Relaxed surfaces of Ba3Ge2Al6O16 (P1)

Miller indices refer to the conventional cell with roughly a = 5.2 Å, b = 9.1 Å, c = 8.7 Å, alpha = 90.0°, beta = 90.0°, gamma = 90.0°. A slab's termination, or an adsorbate's site, needn't be the most stable one. Unless it was free, the lattice is the bulk crystal's, which may come from another functional.

A (010) slab (12 Al, 6 Ba, 4 Ge and 32 O atoms), relaxed in r2SCAN with the first 27 atoms held:
54
Lattice="5.2313 0 0 -0.0384 8.7398 0 0 0 32.6379" pbc="T T F"
O 4.63 3.97 12.593
Ba 2.578 2.225 12.732
Ba 2.41 6.678 12.652
O 0.632 0.204 12.754
O 4.971 6.514 13.737
Al 5.185 4.806 14.06
O 1.703 4.558 14.194
Al 5.033 8.214 14.172
O 3.397 0.002 14.272
O 4.298 4.144 15.406
Al 2.402 0.465 15.63
O 2.321 2.219 15.584
Al 2.581 3.958 15.584
O 0.727 8.676 15.561
Ba 5.145 2.157 17.008
O 1.895 4.494 17.118
O 3.173 0.163 17.196
Ge 2.633 4.881 18.625
Ge 2.73 8.157 18.695
O 4.004 3.835 18.891
O 3.296 6.495 18.865
O 1.053 8.153 19.124
O 0.606 2.087 19.82
O 3.656 0.202 20.009
O 1.5 4.709 19.956
Al 0.041 3.723 20.106
Al 0.174 0.436 20.206
Ba 0.479 1.973 8.122
O 1.729 4.131 8.204
O 3.068 0.642 8.273
Ge 2.591 4.857 9.475
Ge 2.687 8.294 9.544
O 3.109 6.568 9.572
O 4.099 4.004 9.758
O 0.964 8.3 9.943
O 0.531 2.123 10.8
Al 0.073 3.816 10.986
O 1.611 4.702 10.993
O 3.581 0.099 11.057
Al 0.089 0.456 11.119
Ba 2.633 2.21 21.52
O 4.634 3.902 21.721
Ba 2.392 6.661 21.673
O 0.662 0.241 21.885
O 4.955 6.501 22.666
Al 5.168 4.828 23.141
Al 5.03 8.156 23.236
O 1.677 4.562 23.317
O 3.418 -0.001 23.355
Al 2.214 0.545 24.435
Al 2.705 3.809 24.451
O 4.265 4.395 24.552
O 0.797 8.36 24.636
O 2.31 2.198 24.747

A (001) slab (12 Al, 6 Ba, 4 Ge and 32 O atoms), relaxed in r2SCAN with the first 27 atoms held:
54
Lattice="5.2313 0 0 0.0008 9.108 0 0 0 31.6404" pbc="T T F"
O 5.01 3.394 12.302
O 3.336 7.374 12.304
Ba 2.449 4.48 12.462
Al 5.072 2.965 14.004
O 1.093 7.122 13.963
Ge 2.77 7.55 13.966
O 0.766 1.579 14.471
O 3.397 2.868 14.532
O 0.632 4.386 14.727
O 3.174 9.053 14.705
O 3.657 6.239 14.756
Al 2.403 1.512 15.001
Al 0.176 6.043 14.99
O 0.607 6.436 16.64
Ba 5.146 0.141 16.699
Ba 2.579 4.417 16.749
O 2.322 1.565 16.755
Al 0.042 6.157 18.277
O 4.006 7.372 18.384
Al 2.582 1.572 18.493
O 4.631 4.563 18.493
O 4.299 1.751 18.679
O 1.895 0.04 19.036
O 1.704 2.964 19.088
Al 5.186 3.099 19.335
O 1.501 6.311 19.263
Ge 2.635 7.643 19.429
O 0.834 6.411 7.932
O 2.213 1.666 7.989
Ba 0.231 0.005 8.091
Ba 2.471 4.384 8.204
Al 0.126 6.096 9.474
O 4.05 7.271 9.636
Al 2.646 1.538 9.677
O 4.735 4.469 9.68
O 4.37 1.671 9.925
O 1.974 9.08 10.233
O 1.788 2.903 10.428
Al 0.017 3.023 10.597
O 1.529 6.236 10.593
Ge 2.681 7.566 10.674
O 4.982 3.487 21.023
O 3.236 7.424 21.083
Ba 2.446 4.463 21.19
Al 5.069 2.918 22.69
Ge 2.742 7.533 22.777
O 0.798 1.519 22.927
O 1.063 7.12 22.883
O 3.398 2.755 23.12
Al 2.415 1.409 23.292
O 0.622 4.311 23.435
Al 0.053 5.876 23.407
O 3.616 6.182 23.458
O 3.125 8.995 23.572

A (101) slab (18 Al, 9 Ba, 6 Ge and 48 O atoms), relaxed in r2SCAN with the first 27 atoms held:
81
Lattice="9.108 0 0 0.0356 10.2055 0 0 0 28.8648" pbc="T T F"
O 2.833 4.204 12.38
O 6.179 4.459 12.464
O 9.104 4.602 12.601
Al 6.143 0.346 12.723
Al 7.572 5.421 12.908
Ge 1.501 4.648 13.436
Al 3.101 9.88 13.519
O 4.722 0.135 13.774
O 7.529 0.424 13.757
O 1.986 1.028 13.774
O 1.771 6.25 14.071
Ba 4.628 3.014 14.16
Ba 9.003 8.282 14.178
O 7.393 6.149 14.475
O 4.581 6.479 14.663
O 2.708 8.69 14.74
O 1.734 3.607 14.838
Al 2.986 6.996 15.102
Ge 1.558 1.891 15.212
Al 7.596 0.816 15.432
Al 6.044 6.045 15.574
O 0.055 1.467 15.939
O 6.24 1.73 16.041
O 5.714 4.473 16.271
O 7.579 9.477 16.268
O 2.869 1.673 16.379
Ba 4.727 9.615 16.485
O 2.686 1.785 7.865
O 8.888 2.625 8.057
Ge 1.384 2.428 8.677
O 6.773 0.536 8.955
O 4.725 8.594 9.163
Al 7.969 1.741 9.299
O 1.864 8.808 9.295
O 7.632 7.965 9.368
Al 6.358 9.126 9.401
Al 3.253 7.837 9.549
Ba 8.606 5.284 9.615
Ba 4.255 1.168 9.651
O 1.727 3.86 9.667
O 0.625 1.103 9.967
O 7.363 3.137 10.131
O 4.568 3.751 10.239
O 3.125 6.297 10.278
Al 3.074 4.524 10.63
Ge 1.373 9.782 10.672
Al 7.847 8.227 11.074
Al 5.989 3.32 11.178
O 6.413 9.262 11.359
O 0.172 8.996 11.609
O 2.86 9.682 11.648
O 7.588 6.698 11.744
O 5.651 1.753 11.822
Ba 4.868 6.949 12.341
O 2.808 6.781 16.809
O 6.36 7.168 16.917
Al 6.046 3.036 17.252
O 0.256 7.915 17.307
Al 7.619 8.265 17.55
Al 3.007 2.346 18.087
O 1.598 3.388 18.107
Ge 1.697 7.315 18.086
O 4.562 3.063 18.203
O 7.429 3.095 18.256
O 4.935 0.257 18.567
Ba 0.009 1.024 18.694
O 2.698 8.541 18.884
Ba 4.762 5.57 19.126
O 7.3 9.059 19.079
O 1.239 6.057 19.194
O 2.579 1.158 19.363
Ge 1.355 4.302 19.604
Al 3.596 9.917 19.57
Al 6.17 10.181 19.863
Al 7.361 3.199 20.012
O 6.989 1.44 20.372
O 9.072 3.583 20.381
O 2.855 4.228 20.469
O 6.08 4.157 20.649
O 4.734 9.839 20.92
Ba 4.42 2.461 21.341
